Relaxed point defects in Bi4Ti3O12 (Cc)

Each is one defect in a periodic cell, named by the atoms that it adds and removes. Nearby atoms may have rearranged, and its site needn't be the most stable one. Unless it was free, the lattice is the bulk crystal's, which may come from another functional.

One interstitial Bi atom (Bi33O96Ti24, charge +4, atomic moments summing to 0.9 μB), relaxed in r2SCAN:
153
Lattice="0.0104 0 -10.9134 0.0052 -10.7933 -5.4567 -16.5912 2.6983 0.0072" pbc="T T T"
O -10.631 -8.003 -15.308
O -15.254 -8.116 -15.115
O -4.987 -9.031 -14.318
O -0.953 -9.739 -14.143
Ti -2.696 -9.41 -14.064
Ti -6.948 -9.417 -14.015
O -12.92 -3.881 -13.931
Bi -4.792 -6.792 -13.773
Bi -14.031 -6.667 -13.681
Bi -9.159 -6.749 -13.715
Bi -16.572 -4.016 -13.647
O -7.132 -7.855 -13.028
O -2.82 -7.81 -13.041
O -10.919 -5.577 -12.847
O -10.63 -8.192 -12.587
O -3.277 -5.251 -12.602
O -6.673 -5.229 -12.58
O -10.546 -2.799 -12.619
O -15.271 -8.097 -12.459
O -15.298 -5.388 -12.407
O -15.218 -2.747 -12.426
O -4.982 -7.156 -11.55
O -5.036 -1.722 -11.463
O -8.886 -0.977 -11.495
O -12.983 -6.913 -11.384
O -8.839 -6.499 -11.428
O -12.865 -1.819 -11.354
Ti -2.698 -6.734 -11.318
O -0.952 -6.398 -11.328
Ti -2.695 -1.332 -11.254
O -0.945 -1.07 -11.308
Ti -11.24 -6.765 -11.245
Ti -6.921 -6.772 -11.248
Ti -11.153 -1.401 -11.241
Ti -6.988 -1.368 -11.238
Bi -4.866 -9.407 -11.054
Bi -4.748 -4.019 -11.073
Bi -14.012 -4.07 -10.954
Bi -9.187 -4.137 -11.003
Bi -16.567 -6.798 -10.919
Bi -16.487 -1.392 -10.923
Bi -13.795 1.419 -10.692
O -7.063 -8.391 -10.308
O -2.835 -8.352 -10.321
O -2.843 -2.988 -10.324
O -7.251 -2.933 -10.273
O -11.008 -5.236 -10.121
O -11.057 0.18 -10.15
O -10.785 -8.046 -9.851
O -6.583 -5.595 -9.86
O -3.327 -5.552 -9.89
O -10.582 -2.639 -9.858
O -3.302 -0.136 -9.896
O -15.067 -8.028 -9.806
O -6.651 -0.198 -9.849
O -15.232 -2.704 -9.691
O -15.313 -5.392 -9.643
O -15.201 0.01 -9.639
O -1.069 -9.781 -8.773
O -4.919 -9.032 -8.763
O -5.009 -3.613 -8.849
O -8.871 1.029 -8.76
O -8.828 -4.471 -8.734
O -0.947 -4.35 -8.7
Ti -2.848 -9.225 -8.593
Ti -2.711 -4.076 -8.634
Ti -6.934 -4.029 -8.554
Ti -6.929 -9.389 -8.528
Ti -11.22 -4.057 -8.511
O -12.984 -3.922 -8.508
Ti -11.176 1.344 -8.489
O -12.952 1.571 -8.483
Bi -4.922 -1.305 -8.437
Bi -9.248 -6.746 -8.277
Bi -4.878 -6.62 -8.303
Bi -9.172 -1.331 -8.275
Bi -16.505 1.344 -8.27
Bi -0.012 -6.626 -8.21
Bi -13.946 -6.469 -8.222
Bi -13.972 -1.404 -8.178
O -2.768 -2.423 -7.653
O -7.11 -7.796 -7.593
O -2.768 -7.747 -7.55
O -7.165 -2.441 -7.583
O -11.019 -5.6 -7.406
O -10.982 -0.181 -7.391
O -3.339 -5.189 -7.166
O -6.544 0.19 -7.172
O -3.332 0.189 -7.193
O -10.756 -8.216 -7.118
O -6.51 -5.182 -7.141
O -10.603 -2.797 -7.15
O -15.291 -5.319 -6.95
O -15.271 -2.67 -6.958
O -15.206 0.034 -6.98
O -15.012 -7.947 -6.856
O -4.952 -1.764 -6.156
O -8.829 -6.411 -6.075
Ti -2.849 -1.372 -6.13
O -4.972 -7.136 -6.045
O -8.808 -0.979 -6.022
O -0.976 -6.317 -5.889
O -12.949 -1.631 -5.887
Ti -6.922 -6.78 -5.804
Ti -11.245 -6.735 -5.757
Ti -2.717 -6.687 -5.849
Ti -11.224 -1.385 -5.792
Ti -6.917 -1.351 -5.824
Bi -13.893 1.415 -5.772
O -1.079 -0.992 -5.736
Bi -4.736 -9.398 -5.61
O -12.981 -6.825 -5.633
Bi -9.154 -4.085 -5.557
Bi -4.886 -4.031 -5.576
Bi -0.001 -9.568 -5.463
Bi -14.051 -4.091 -5.494
Bi -9.246 1.324 -5.501
Bi -16.517 -1.428 -5.412
O -2.819 -8.337 -4.867
O -7.093 -2.934 -4.855
O -7.185 -8.346 -4.849
O -2.803 -2.861 -4.779
O -10.938 -5.196 -4.676
O -11.014 0.162 -4.652
O -6.625 -5.567 -4.432
O -3.31 -5.529 -4.422
O -10.621 -2.608 -4.408
O -6.566 -0.186 -4.419
O -3.377 -0.221 -4.431
O -14.96 -0.091 -4.347
O -15.329 -5.416 -4.218
O -15.251 -2.752 -4.208
Bi -1.742 -1.183 -3.437
O -8.837 -4.379 -3.315
O -5.012 -3.674 -3.301
O -8.832 1.075 -3.276
O -0.977 -4.28 -3.191
Ti -2.763 -4.151 -3.138
Ti -11.15 -4.075 -3.06
Ti -6.936 -4.074 -3.056
Ti -11.368 1.343 -3.034
O -13.138 1.49 -2.986
Bi -9.216 -1.299 -2.852
Bi -5.073 -1.358 -2.8
Bi -15.443 1.265 -2.757
Bi -13.73 -1.675 -2.705
O -2.928 -2.482 -2.068
O -7.156 -2.424 -2.123
O -11.053 -0.212 -1.977
O -3.176 0.111 -1.784
O -6.621 0.187 -1.7
O -14.844 -0.149 -1.33
Bi -9.247 1.344 -0.11

O in place of one Ti atom (Bi32O97Ti23, charge +2), loosely relaxed in r2SCAN:
152
Lattice="0.0104 0 -10.9134 0.0052 -10.7933 -5.4567 -16.5912 2.6983 0.0072" pbc="T T T"
O -10.655 -8.013 -15.322
O -15.245 -8.116 -15.142
O -0.943 -9.843 -14.157
O -4.927 -9.044 -14.237
Ti -2.691 -9.416 -14.089
Ti -6.877 -9.346 -13.999
Bi -16.553 -4.058 -13.754
Bi -9.214 -6.705 -13.743
Bi -14.025 -6.78 -13.637
Bi -4.491 -6.713 -13.648
O -2.633 -7.796 -13.276
O -7.161 -7.806 -13.001
O -10.989 -5.579 -12.855
O -10.628 -8.194 -12.582
O -3.399 -4.951 -12.6
O -10.646 -2.774 -12.602
O -6.256 -4.997 -12.488
O -15.256 -8.113 -12.407
O -15.312 -5.404 -12.385
O -15.344 -2.744 -12.381
O -4.998 -2.111 -11.586
O -5.005 -7.242 -11.534
O -8.737 -6.325 -11.534
O -8.796 -0.94 -11.52
O -12.995 -6.961 -11.299
Ti -6.853 -6.79 -11.282
O -12.991 -1.576 -11.289
Ti -11.251 -1.361 -11.256
Ti -6.947 -1.423 -11.285
Ti -2.679 -1.417 -11.334
O -0.937 -1.074 -11.298
Ti -11.258 -6.765 -11.248
Bi -4.86 -9.489 -11.097
Bi -4.693 -4.203 -11.051
Bi -9.232 -4.086 -11.034
O -2.313 -7.217 -10.864
Bi -16.56 -6.82 -10.876
Bi -14.06 -4.06 -10.938
Bi -16.557 -1.333 -10.864
Bi -14.013 1.359 -10.937
O -1.016 -6.985 -10.734
O -2.625 -8.501 -10.453
O -2.768 -3.04 -10.384
O -7.134 -8.232 -10.203
O -7.329 -2.875 -10.244
O -11.016 -5.223 -10.136
O -10.982 0.187 -10.149
O -6.345 -5.419 -9.977
O -10.648 -8.009 -9.865
O -10.646 -2.607 -9.865
O -3.386 -0.256 -9.914
O -6.428 -0.238 -9.908
O -3.51 -5.399 -9.755
O -15.257 -8.144 -9.668
O -15.296 -2.734 -9.675
O -15.273 -0.022 -9.67
O -15.264 -5.444 -9.637
O -5.005 -3.434 -8.942
O -4.891 -9.044 -8.835
O -8.792 -4.484 -8.788
O -8.768 0.996 -8.794
O -0.972 -9.799 -8.581
O -0.951 -4.338 -8.604
Ti -6.941 -4.003 -8.554
Ti -2.697 -3.991 -8.562
Ti -2.738 -9.511 -8.469
Ti -6.865 -9.432 -8.499
Ti -11.236 -4.046 -8.522
O -12.97 -3.825 -8.506
Ti -11.246 1.359 -8.526
O -12.982 1.567 -8.546
Bi -4.784 -1.229 -8.361
Bi -4.778 -6.732 -8.344
Bi -9.184 -1.306 -8.299
Bi -14.027 -6.77 -8.197
Bi -9.175 -6.746 -8.233
Bi 0.006 -6.721 -8.154
Bi -14.019 -1.388 -8.17
Bi 0.002 -1.295 -8.178
O -2.782 -7.78 -7.672
O -2.84 -2.356 -7.617
O -7.086 -7.89 -7.509
O -7.177 -2.459 -7.539
O -10.964 -5.583 -7.394
O -10.995 -0.194 -7.43
O -6.541 -5.212 -7.208
O -3.271 -5.193 -7.154
O -6.549 0.214 -7.168
O -3.314 0.211 -7.163
O -10.674 -8.189 -7.13
O -10.589 -2.803 -7.14
O -15.264 -8.123 -6.956
O -15.265 -5.408 -6.923
O -15.263 -2.71 -6.932
O -15.272 -0.009 -6.929
O -4.982 -1.728 -6.064
O -8.818 -0.953 -6.057
O -4.921 -7.09 -6.042
O -8.776 -6.418 -6.026
Ti -2.716 -6.759 -5.863
O -0.953 -6.457 -5.877
O -12.956 -1.575 -5.852
Ti -2.716 -1.311 -5.89
O -0.96 -1.037 -5.92
O -12.995 -6.932 -5.802
Ti -11.257 -6.755 -5.79
Ti -6.848 -6.735 -5.771
Ti -11.216 -1.371 -5.816
Ti -6.919 -1.374 -5.823
Bi -4.821 -9.415 -5.568
Bi -4.726 -4.047 -5.63
Bi -0.016 -9.558 -5.452
Bi -14.043 -4.078 -5.51
Bi -9.183 -4.095 -5.529
Bi -0.004 -4.103 -5.45
Bi -14.035 1.299 -5.48
Bi -9.198 1.327 -5.525
O -2.787 -8.43 -4.956
O -2.8 -2.941 -4.91
O -7.089 -8.342 -4.825
O -7.209 -2.886 -4.798
O -10.968 -5.23 -4.653
O -10.958 0.174 -4.684
O -6.553 -0.129 -4.46
O -6.576 -5.532 -4.403
O -3.227 -5.527 -4.428
O -10.634 -2.629 -4.417
O -3.269 -0.108 -4.444
O -15.325 -5.403 -4.195
O -15.296 -2.744 -4.223
O -15.28 -0.041 -4.199
O -4.964 -3.532 -3.452
O -8.775 1.005 -3.273
O -8.764 -4.424 -3.245
O -0.956 -4.299 -3.189
Ti -2.691 -3.913 -3.179
Ti -11.263 -4.032 -3.062
Ti -6.872 -3.99 -3.099
O -12.998 -3.836 -3.061
Ti -11.264 1.357 -3.063
O -12.999 1.524 -3.086
Bi -4.805 -1.324 -2.918
Bi -9.216 -1.303 -2.847
Bi -14.072 -1.398 -2.706
Bi -16.574 1.369 -2.736
O -2.748 -2.298 -2.202
O -7.19 -2.417 -2.136
O -11.009 -0.184 -1.957
O -6.454 0.135 -1.699
O -3.321 0.165 -1.627
O -15.301 -0.022 -1.442
Bi -9.211 1.343 -0.094

O in place of one Ti atom (Bi32O97Ti23, charge +4), loosely relaxed in r2SCAN:
152
Lattice="0.0104 0 -10.9134 0.0052 -10.7933 -5.4567 -16.5912 2.6983 0.0072" pbc="T T T"
O -10.615 -8.012 -15.311
O -15.255 -8.109 -15.15
O -4.986 -8.758 -14.293
O -0.911 -9.805 -14.1
Ti -2.644 -9.457 -14.137
Ti -6.962 -9.364 -14.025
O -13.04 -3.85 -13.916
Bi -9.285 -6.663 -13.756
Bi -4.428 -6.701 -13.794
Bi 0.009 -6.725 -13.805
Bi -14.042 -6.747 -13.684
O -2.643 -7.77 -13.398
O -7.377 -7.9 -12.996
O -10.964 -5.493 -12.766
O -3.391 -5.129 -12.759
O -10.658 -8.138 -12.584
O -10.667 -2.744 -12.575
O -6.607 -5.132 -12.491
O -15.251 -8.098 -12.415
O -15.322 -5.389 -12.414
O -15.383 -2.723 -12.407
O -5.09 -7.201 -11.856
O -4.89 -1.762 -11.557
O -8.703 -1.021 -11.482
O -8.802 -6.328 -11.417
Ti -6.958 -6.808 -11.349
O -13.033 -1.534 -11.298
Ti -2.702 -1.437 -11.289
O -0.965 -1.028 -11.316
Bi -4.892 -9.487 -11.184
O -12.996 -6.898 -11.245
Ti -11.265 -6.739 -11.214
Ti -11.302 -1.377 -11.229
Ti -6.821 -1.427 -11.25
Bi -4.701 -4.217 -11.077
Bi -14.081 -4.056 -11.003
Bi -9.242 -4.088 -10.983
Bi -14.028 1.356 -10.958
O -2.308 -7.173 -10.939
Bi -16.539 -6.818 -10.93
Bi -16.571 -1.319 -10.888
O -1.027 -6.916 -10.799
O -2.605 -8.439 -10.542
O -7.167 -8.355 -10.328
O -2.719 -3.06 -10.318
O -7.048 -3.016 -10.306
O -10.997 0.157 -10.097
O -10.958 -5.234 -10.034
O -6.432 -0.209 -9.87
O -3.341 -0.208 -9.88
O -10.637 -8.005 -9.838
O -6.274 -5.778 -9.796
O -10.707 -2.611 -9.83
O -15.26 -8.128 -9.678
O -3.495 -5.546 -9.665
O -15.268 -5.424 -9.676
O -15.303 -2.719 -9.707
O -15.303 -0.01 -9.676
O -4.937 -8.672 -8.883
O -8.696 -4.411 -8.771
O -4.9 -3.535 -8.77
O -8.791 0.925 -8.803
O -0.952 -9.733 -8.579
Ti -6.943 -9.364 -8.559
O -0.973 -4.393 -8.563
Ti -6.847 -3.962 -8.555
Ti -2.699 -9.467 -8.537
Ti -11.307 -4.014 -8.476
Ti -2.703 -3.974 -8.536
O -13.035 -3.881 -8.465
Ti -11.258 1.378 -8.518
O -12.989 1.554 -8.546
Bi -14.043 -6.748 -8.259
Bi -9.217 -6.673 -8.261
Bi -4.769 -6.585 -8.317
Bi -4.772 -1.295 -8.322
Bi 0.004 -6.689 -8.217
Bi -14.055 -1.361 -8.206
Bi -9.25 -1.313 -8.249
Bi 0.005 -1.286 -8.191
O -2.756 -7.694 -7.767
O -2.767 -2.357 -7.563
O -7.22 -7.855 -7.524
O -7.089 -2.466 -7.544
O -10.928 -5.511 -7.299
O -10.939 -0.125 -7.346
O -6.321 -5.291 -7.222
O -6.461 0.234 -7.186
O -3.347 0.242 -7.186
O -10.636 -8.128 -7.108
O -3.346 -5.216 -7.108
O -10.71 -2.736 -7.117
O -15.263 -8.105 -6.969
O -15.278 -2.699 -6.957
O -15.278 -5.405 -6.946
O -15.282 0.014 -6.943
O -4.932 -7.25 -6.262
O -4.926 -1.703 -6.056
O -8.638 -6.241 -5.97
O -8.751 -1.003 -6.018
Ti -2.681 -6.849 -5.95
O -0.955 -6.452 -5.882
Ti -2.721 -1.297 -5.853
O -0.974 -0.998 -5.883
O -13.003 -6.93 -5.757
Ti -6.861 -6.835 -5.78
Ti -11.28 -6.745 -5.76
O -13.035 -1.483 -5.819
Ti -6.879 -1.392 -5.787
Ti -11.3 -1.35 -5.76
Bi -4.788 -9.558 -5.652
Bi -14.068 -4.074 -5.556
Bi -4.771 -4.024 -5.598
Bi -9.25 1.315 -5.567
Bi 0.001 -9.548 -5.514
Bi -0.039 -4.095 -5.471
Bi -9.236 -4.037 -5.509
Bi -14.045 1.294 -5.49
O -2.761 -8.484 -5.032
O -7.179 -8.389 -4.87
O -7.056 -3.011 -4.883
O -2.798 -2.955 -4.874
O -10.947 -5.246 -4.574
O -10.985 0.174 -4.624
O -3.345 -5.686 -4.454
O -3.297 -0.002 -4.458
O -10.725 -2.603 -4.372
O -6.459 -0.136 -4.446
O -15.307 -2.732 -4.258
O -6.189 -5.83 -4.222
O -15.32 -5.398 -4.223
O -15.316 -0.022 -4.209
O -4.927 -3.579 -3.353
O -8.705 -4.377 -3.335
O -0.968 -4.352 -3.253
O -8.781 0.982 -3.296
Ti -2.696 -3.903 -3.156
Ti -11.323 -4 -3.029
Ti -6.837 -4.028 -3.023
Ti -11.256 1.376 -3.044
O -12.987 1.518 -3.028
Bi -4.86 -1.328 -2.867
Bi -9.211 -1.311 -2.779
Bi -14.106 -1.381 -2.744
Bi -0.003 -1.301 -2.746
O -7.041 -2.395 -2.148
O -2.71 -2.368 -2.118
O -10.909 -0.125 -1.867
O -6.441 0.222 -1.759
O -3.29 0.231 -1.694
O -15.339 -0.007 -1.459
Bi -9.264 1.256 -0.134

O in place of one Ti atom (Bi32O97Ti23, charge -2), loosely relaxed in r2SCAN:
152
Lattice="0.0104 0 -10.9134 0.0052 -10.7933 -5.4567 -16.5912 2.6983 0.0072" pbc="T T T"
O -10.639 -8.031 -15.329
O -15.238 -8.077 -15.123
O -4.914 -9.052 -14.262
O -0.936 -9.759 -14.073
Ti -6.861 -9.438 -13.998
Ti -2.7 -9.442 -14.041
Bi -4.718 -6.735 -13.796
Bi -13.999 -6.659 -13.651
Bi -9.331 -6.786 -13.623
Bi -0.02 -6.646 -13.611
O -2.771 -7.817 -13.055
O -7.118 -7.927 -12.978
O -10.828 -5.402 -12.904
O -10.567 -8.349 -12.669
O -6.494 -5.239 -12.642
O -3.266 -5.239 -12.634
O -10.7 -2.752 -12.628
O -15.216 -8.031 -12.388
O -15.267 -5.343 -12.382
O -15.303 -2.645 -12.417
O -4.899 -7.169 -11.542
O -8.726 -6.421 -11.454
O -4.875 -1.788 -11.539
O -8.737 -1.019 -11.521
O -0.946 -6.42 -11.369
O -0.943 -1.04 -11.373
Ti -6.845 -6.796 -11.276
Ti -2.706 -6.769 -11.305
O -13.01 -1.409 -11.32
Ti -11.263 -1.375 -11.28
Ti -6.848 -1.426 -11.283
Ti -2.711 -1.386 -11.306
Bi -9.445 -4.268 -11.2
Bi -4.73 -9.484 -11.062
O -13.159 -6.37 -11.109
Bi -4.774 -4.077 -11.032
Bi -0.035 -9.51 -10.851
Bi -14.054 -4.108 -10.935
Bi -0.01 -4.084 -10.855
Bi -14.016 1.351 -10.9
O -11.888 -6.396 -10.453
O -2.749 -8.395 -10.332
O -11.391 -4.992 -10.283
O -7.053 -2.993 -10.347
O -2.768 -2.992 -10.308
O -7.112 -8.33 -10.248
O -10.919 0.147 -10.174
O -6.473 -5.601 -9.904
O -3.263 -5.588 -9.887
O -10.78 -2.67 -9.884
O -6.483 -0.206 -9.928
O -3.262 -0.176 -9.902
O -15.27 -8.089 -9.671
O -10.383 -8.145 -9.658
O -15.286 0.013 -9.651
O -15.353 -5.364 -9.62
O -15.3 -2.673 -9.63
O -8.857 -4.456 -8.894
O -4.884 -9.033 -8.821
O -4.931 -3.668 -8.799
O -8.746 0.899 -8.797
O -0.958 -9.775 -8.651
Ti -2.729 -9.424 -8.568
O -0.953 -4.338 -8.616
Ti -6.969 -4.068 -8.619
Ti -2.715 -4.028 -8.569
Ti -11.24 1.303 -8.565
O -12.989 1.505 -8.611
Ti -6.869 -9.461 -8.546
Ti -11.307 -4.006 -8.44
Bi -9.148 -6.766 -8.293
Bi -4.768 -6.722 -8.315
O -13.042 -3.819 -8.322
Bi -9.175 -1.361 -8.31
Bi -4.779 -1.369 -8.341
Bi -14.038 -6.729 -8.194
Bi -0.009 -6.659 -8.17
Bi -14.043 -1.344 -8.181
Bi -16.553 1.454 -8.136
O -2.77 -7.818 -7.579
O -7.14 -2.49 -7.626
O -2.772 -2.417 -7.587
O -7.108 -7.905 -7.533
O -10.989 -5.641 -7.506
O -11.002 -0.267 -7.472
O -6.601 -5.245 -7.208
O -3.271 -5.236 -7.163
O -6.483 0.122 -7.199
O -3.271 0.163 -7.169
O -10.598 -8.217 -7.076
O -10.623 -2.825 -7.126
O -15.284 -8.057 -6.942
O -15.307 -5.359 -6.903
O -15.295 -2.656 -6.926
O -15.257 0.054 -6.913
O -4.938 -7.15 -6.074
O -4.928 -1.783 -6.11
O -8.786 -1.037 -6.106
O -8.801 -6.407 -5.999
O -0.958 -6.401 -5.853
Ti -2.708 -1.377 -5.862
O -0.945 -1.008 -5.899
O -12.955 -6.947 -5.846
Ti -11.21 -6.774 -5.815
Ti -6.898 -6.783 -5.81
Ti -2.713 -6.765 -5.84
O -12.969 -1.531 -5.827
Ti -6.903 -1.361 -5.849
Ti -11.219 -1.342 -5.813
Bi -4.769 -9.479 -5.599
Bi -4.795 -4.059 -5.617
Bi -9.262 1.464 -5.584
Bi -9.118 -4.093 -5.531
Bi -14.04 -4.019 -5.484
Bi -16.58 -6.784 -5.414
Bi -0.033 -4.112 -5.419
Bi -14.052 1.324 -5.431
O -2.778 -8.38 -4.853
O -7.064 -2.954 -4.886
O -2.775 -2.991 -4.874
O -7.104 -8.351 -4.82
O -10.967 -5.21 -4.729
O -10.964 0.182 -4.708
O -6.517 -5.562 -4.466
O -10.626 -2.607 -4.454
O -6.493 -0.197 -4.464
O -3.286 -0.179 -4.454
O -3.288 -5.579 -4.434
O -15.27 -5.413 -4.187
O -15.287 -2.703 -4.222
O -15.276 -0.005 -4.201
O -4.902 -3.654 -3.376
O -8.747 -4.322 -3.337
O -0.96 -4.377 -3.207
O -8.701 0.866 -3.203
Ti -6.867 -4.057 -3.095
Ti -11.257 -4.01 -3.142
Ti -2.729 -4.024 -3.129
O -13.018 -3.908 -3.124
Ti -11.205 1.364 -3.053
O -12.957 1.608 -3.111
Bi -4.788 -1.342 -2.874
Bi -9.146 -1.327 -2.825
Bi -14.061 -1.326 -2.717
Bi -0.032 -1.273 -2.663
O -7.031 -2.435 -2.159
O -2.751 -2.426 -2.135
O -10.928 -0.194 -1.958
O -6.419 0.15 -1.719
O -3.276 0.164 -1.712
O -15.294 0.038 -1.471
Bi -9.158 1.286 -0.107

O in place of one Ti atom (Bi32O97Ti23, charge -4), loosely relaxed in r2SCAN:
152
Lattice="0.0104 0 -10.9134 0.0052 -10.7933 -5.4567 -16.5912 2.6983 0.0072" pbc="T T T"
O -10.586 -8.059 -15.319
O -15.284 -8.111 -15.142
O -4.913 -9.021 -14.264
O -0.937 -9.754 -14.053
Ti -6.85 -9.42 -13.998
Ti -2.693 -9.442 -14.038
O -13.026 -4.007 -13.961
Bi -4.702 -6.706 -13.807
Bi -0.051 -6.653 -13.673
Bi -9.296 -6.757 -13.614
Bi -14.021 -6.652 -13.632
O -2.767 -7.801 -13.052
O -7.143 -7.897 -12.999
O -10.738 -5.315 -12.768
O -10.51 -8.332 -12.678
O -6.479 -5.225 -12.64
O -3.259 -5.218 -12.631
O -10.722 -2.721 -12.605
O -15.373 -5.319 -12.451
O -15.333 -2.637 -12.473
O -15.224 -8.05 -12.378
O -4.902 -7.153 -11.535
O -8.685 -6.41 -11.455
O -13.101 -6.262 -11.517
O -4.864 -1.771 -11.542
O -8.715 -1.002 -11.518
O -0.948 -6.401 -11.367
Ti -6.825 -6.778 -11.255
Ti -2.704 -6.76 -11.309
O -13.033 -1.363 -11.331
Ti -11.296 -1.351 -11.265
Ti -6.825 -1.422 -11.277
Ti -2.7 -1.363 -11.297
O -0.941 -1.043 -11.338
Bi -9.503 -4.297 -11.2
Bi -4.725 -9.479 -11.056
Bi -14.034 -4.161 -10.983
Bi -4.729 -4.053 -11.034
Bi -0.076 -9.553 -10.898
Bi -0.017 -4.137 -10.893
Bi -14.053 1.376 -10.94
O -12.983 -7.288 -10.491
O -2.745 -8.382 -10.336
O -7.094 -8.337 -10.267
O -7.001 -2.963 -10.319
O -2.747 -2.989 -10.32
O -10.919 0.159 -10.161
O -6.515 -5.573 -9.868
O -3.261 -5.578 -9.897
O -10.861 -2.643 -9.884
O -6.44 -0.201 -9.917
O -3.248 -0.154 -9.897
O -10.77 -5.308 -9.814
O -10.419 -8.15 -9.706
O -15.283 -5.461 -9.7
O -15.3 -2.706 -9.668
O -15.291 -0.005 -9.676
O -15.355 -8.156 -9.645
O -4.88 -9.034 -8.817
O -4.848 -3.644 -8.802
O -8.711 0.858 -8.832
O -0.955 -9.745 -8.655
Ti -2.722 -9.414 -8.569
O -0.952 -4.381 -8.631
O -13.061 -4.036 -8.575
Ti -6.92 -4.038 -8.581
Ti -2.715 -4.012 -8.559
Ti -11.222 1.297 -8.551
O -12.966 1.502 -8.556
Ti -6.872 -9.402 -8.53
Bi -9.421 -6.604 -8.462
O -8.74 -4.22 -8.536
Ti -11.308 -4.017 -8.495
Bi -14.01 -6.759 -8.357
Bi -4.771 -6.714 -8.296
Bi -9.17 -1.419 -8.276
Bi -4.815 -1.365 -8.332
Bi -0.04 -6.664 -8.164
Bi -14.088 -1.311 -8.241
Bi -16.571 1.443 -8.164
O -6.95 -2.365 -7.659
O -2.755 -7.802 -7.593
O -2.72 -2.41 -7.578
O -7.05 -7.848 -7.549
O -10.941 -0.23 -7.432
O -10.981 -5.531 -7.264
O -6.455 -5.202 -7.156
O -3.275 -5.225 -7.167
O -6.466 0.185 -7.166
O -3.257 0.192 -7.153
O -10.69 -8.15 -7.116
O -10.728 -2.787 -7.121
O -15.281 -2.681 -6.967
O -15.315 0.002 -6.973
O -15.291 -8.085 -6.949
O -15.338 -5.36 -6.936
O -4.885 -7.156 -6.069
O -4.873 -1.748 -6.085
O -8.752 -1.105 -6.1
O -8.748 -6.352 -5.925
O -0.96 -6.394 -5.943
Ti -2.713 -1.377 -5.86
O -0.942 -0.996 -5.907
Ti -6.921 -6.761 -5.841
Ti -2.719 -6.765 -5.845
O -13.006 -1.49 -5.821
Ti -11.271 -1.364 -5.807
Ti -6.865 -1.366 -5.84
O -12.966 -6.957 -5.671
Ti -11.239 -6.79 -5.742
Bi -4.774 -9.459 -5.597
Bi -4.814 -4.07 -5.609
Bi -9.261 1.433 -5.592
Bi -16.581 -6.814 -5.475
Bi -14.102 -4.089 -5.534
Bi -9.187 -4.126 -5.543
Bi -0.007 -4.07 -5.457
Bi -13.965 1.418 -5.416
O -7.015 -2.989 -4.932
O -2.734 -2.965 -4.857
O -7.091 -8.356 -4.85
O -2.749 -8.359 -4.846
O -10.936 0.17 -4.693
O -10.924 -5.272 -4.568
O -6.439 -5.564 -4.454
O -3.265 -5.568 -4.429
O -10.726 -2.62 -4.42
O -6.491 -0.203 -4.448
O -3.269 -0.163 -4.445
O -15.287 -2.714 -4.27
O -15.333 -5.394 -4.239
O -15.322 -0.019 -4.184
O -4.884 -3.622 -3.362
O -8.709 -4.285 -3.344
O -0.954 -4.332 -3.199
O -8.7 0.883 -3.189
O -12.977 1.528 -3.153
Ti -11.285 -3.996 -3.103
Ti -6.85 -4.049 -3.1
Ti -2.713 -3.99 -3.133
Ti -11.206 1.36 -3.059
Bi -4.787 -1.316 -2.873
Bi -14.098 -1.313 -2.766
Bi -9.139 -1.311 -2.807
Bi -0.036 -1.308 -2.695
O -7.014 -2.403 -2.173
O -2.749 -2.404 -2.124
O -10.902 -0.154 -1.935
O -6.417 0.19 -1.705
O -3.258 0.182 -1.704
O -15.291 0.04 -1.486
Bi -9.149 1.288 -0.11
